Relaxed surfaces of ZnHfN2 (P3m1)

Miller indices refer to the conventional cell with roughly a = 3.2 Å, c = 5.3 Å. A slab's termination, or an adsorbate's site, needn't be the most stable one. Unless it was free, the lattice is the bulk crystal's, which may come from another functional.

A (10-12) slab (7 Hf, 14 N and 7 Zn atoms), relaxed in r2SCAN with the first 12 atoms held:
28
Lattice="3.2459 0 0 0 7.7132 0 0 0 27.0646" pbc="T T F"
Zn 0 3.617 11.349
N 1.623 5.003 11.456
Hf 0 6.607 11.795
N 1.623 0.246 11.867
Zn 1.623 1.568 13.274
N 0 2.954 13.381
Hf 1.623 4.558 13.72
N 0 5.91 13.791
Zn 0 7.232 15.198
N 1.623 0.905 15.305
Hf 0 2.509 15.644
N 1.623 3.862 15.716
Zn 0 0.186 7.612
N 1.623 1.326 7.619
Hf 0 3.057 7.982
N 1.623 4.271 8.012
Zn 1.623 5.66 9.32
N 0 7.058 9.528
Hf 1.623 0.961 9.894
N 0 2.32 9.928
Zn 1.623 5.213 17.072
N 0 6.584 17.248
Hf 1.623 0.528 17.676
N 0 1.854 17.67
Zn 0 3.359 18.847
N 1.623 4.522 19.107
Hf 0 6.133 19.314
N 1.623 7.386 19.527

A (11-20) slab (7 Hf, 14 N and 7 Zn atoms), relaxed in r2SCAN:
28
Lattice="5.2807 0 0 0 5.622 0 0 0 24.7376" pbc="T T F"
Zn 4.905 0.747 7.331
N 3.337 5.412 7.429
N 1.01 1.958 7.602
Hf 2.239 3.695 7.691
Hf 2.361 0.83 8.985
N 3.365 2.737 9.061
Zn 0.011 2.836 9.216
N 1.143 4.603 9.161
N 3.414 5.568 10.719
N 1.082 1.81 10.764
Hf 2.472 3.69 10.78
Zn 0.057 5.615 10.764
Hf 2.454 0.87 12.369
Zn 0.098 2.732 12.369
N 3.451 2.738 12.369
N 1.13 4.611 12.369
N 1.082 1.81 13.974
Hf 2.472 3.69 13.957
Zn 0.057 5.615 13.974
N 3.414 5.568 14.019
Zn 0.011 2.836 15.522
N 1.143 4.603 15.576
N 3.365 2.737 15.677
Hf 2.361 0.83 15.752
Hf 2.239 3.695 17.046
N 1.01 1.958 17.136
N 3.337 5.412 17.308
Zn 4.905 0.747 17.406

A (10-11) slab (6 Hf, 12 N and 6 Zn atoms), relaxed in r2SCAN with the first 8 atoms held:
24
Lattice="3.2459 0 0 1.6229 5.9823 0 0 0 28.3138" pbc="T T F"
N 3.246 0.317 12.463
Hf 3.246 4.996 12.83
N 1.623 3.368 13.025
Zn 3.246 2.021 13.37
N 3.246 4.979 14.944
Hf 1.623 3.676 15.312
N 3.246 2.048 15.507
Zn 1.623 0.701 15.851
N 3.246 2.884 7.501
Zn 3.246 4.73 7.818
Hf 1.623 1.71 7.879
N 3.246 0.003 8.062
N 1.623 1.582 9.96
Hf 3.246 0.22 10.242
Zn 1.623 3.337 10.721
N 3.246 4.649 10.679
N 1.623 3.598 17.513
Hf 3.246 2.341 17.729
N 1.623 0.682 18.061
Zn 1.623 5.323 18.285
N 3.246 2.232 20.028
Hf 1.623 0.88 20.128
N 1.623 5.332 20.437
Zn 3.246 4.071 20.542

A (20-21) slab (8 Hf, 16 N and 8 Zn atoms), relaxed in r2SCAN with the first 12 atoms held:
32
Lattice="3.2459 0 0 1.6229 10.9292 0 0 0 25.7209" pbc="T T F"
Hf 3.246 1.331 10.87
N 3.246 10.719 11.43
N 1.623 7.62 11.575
Zn 1.623 9.485 12.071
Hf 3.246 6.434 12.229
N 1.623 4.893 12.788
N 3.246 1.794 12.933
Zn 3.246 3.659 13.429
Hf 1.623 0.608 13.587
N 1.623 9.996 14.146
N 3.246 6.897 14.291
Zn 3.246 8.762 14.788
N 3.246 3.105 7.471
Hf 1.623 2.002 8.163
Zn 3.246 4.579 8.478
N 3.246 0.54 8.768
N 3.246 8.323 8.898
Zn 3.246 10.208 9.049
Hf 1.623 7.334 9.524
N 3.246 5.616 10.027
N 1.623 2.543 10.186
Zn 1.623 4.364 10.822
Hf 1.623 5.728 15.057
N 3.246 4.175 15.468
N 1.623 0.974 15.693
Zn 1.623 2.823 16.187
Hf 1.623 10.651 16.178
N 3.246 9.271 16.829
N 1.623 6.174 17.062
Zn 1.623 8.028 17.197
Hf 3.246 4.634 17.6
N 1.623 3.504 18.023

A (10-11) slab (24 Hf, 48 N and 24 Zn atoms), relaxed in r2SCAN with the first 44 atoms held:
96
Lattice="6.1985 0 0 2.7991 12.5305 0 0 0 29.8881" pbc="T T F"
Hf 0.323 0.088 11.923
Hf 5.672 3.22 11.923
Hf 4.822 6.353 11.923
Hf 3.972 9.486 11.923
N 4.526 1.228 12.118
N 3.676 4.36 12.118
N 2.826 7.493 12.118
N 8.175 10.626 12.118
Zn 2.801 2.441 12.463
Zn 1.951 5.574 12.463
Zn 7.3 8.707 12.463
Zn 6.45 11.839 12.463
N 0.306 0.083 14.037
N 5.655 3.216 14.037
N 4.805 6.348 14.037
N 3.955 9.481 14.037
Hf 4.822 1.308 14.405
Hf 3.972 4.441 14.405
Hf 3.122 7.573 14.405
Hf 8.471 10.706 14.405
N 2.826 2.448 14.6
N 1.976 5.581 14.6
N 7.325 8.714 14.6
N 6.475 11.846 14.6
Zn 1.951 0.529 14.944
Zn 1.101 3.662 14.944
Zn 6.45 6.795 14.944
Zn 5.6 9.927 14.944
N 4.805 1.304 16.518
N 3.955 4.436 16.518
N 3.106 7.569 16.518
N 8.454 10.702 16.518
Hf 3.122 2.529 16.886
Hf 2.273 5.661 16.886
Hf 7.621 8.794 16.886
Hf 6.771 11.927 16.886
N 1.976 0.536 17.081
N 1.126 3.669 17.081
N 6.475 6.801 17.081
N 5.625 9.934 17.081
Zn 6.45 1.75 17.425
Zn 5.6 4.882 17.425
Zn 4.75 8.015 17.425
Zn 3.9 11.148 17.425
N 2.801 0.764 8.934
Zn 7.296 12.384 9.033
Zn 3.818 2.395 9.098
N 7.367 7.041 9.108
N 6.515 10.292 9.129
N 2.079 3.789 9.17
Hf 1.063 1.983 9.466
Hf 6.663 5.158 9.505
Hf 5.812 8.293 9.518
Hf 4.768 11.364 9.484
N 5.468 3.235 9.579
Zn 2.929 7.533 9.585
N 2.894 12.487 9.638
N 4.66 6.375 9.68
N 3.79 9.402 9.683
Zn 3.571 4.788 9.782
Zn 8.23 10.24 9.935
N 1.157 1.989 11.527
N 4.812 11.404 11.546
N 6.529 5.123 11.567
N 5.682 8.274 11.586
N 3.107 2.517 19.019
N 2.249 5.644 19.025
N 7.573 8.81 19.024
N 6.737 11.91 19.029
Hf 2.307 0.624 19.362
Hf 1.457 3.766 19.356
Hf 6.808 6.905 19.447
Hf 5.924 10.004 19.38
N 6.476 1.747 19.591
N 5.655 4.865 19.586
N 4.717 8.013 19.597
N 3.923 11.17 19.586
Zn 4.745 2.989 19.87
Zn 3.871 6.066 19.907
Zn 3.008 9.193 19.903
Zn 8.389 12.344 19.86
N 2.217 0.621 21.539
N 1.403 3.688 21.538
N 6.61 6.876 21.472
N 5.834 9.989 21.545
Hf 0.443 1.812 21.672
Hf 5.868 5.011 21.693
Hf 4.791 7.978 21.709
Hf 4.087 11.192 21.683
N 4.777 2.927 21.987
N 4.019 6.002 21.986
N 3.129 9.336 21.976
N 8.421 12.369 21.979
Zn 3.996 1.04 22.062
Zn 3.152 4.247 22.077
Zn 7.631 10.249 22.058
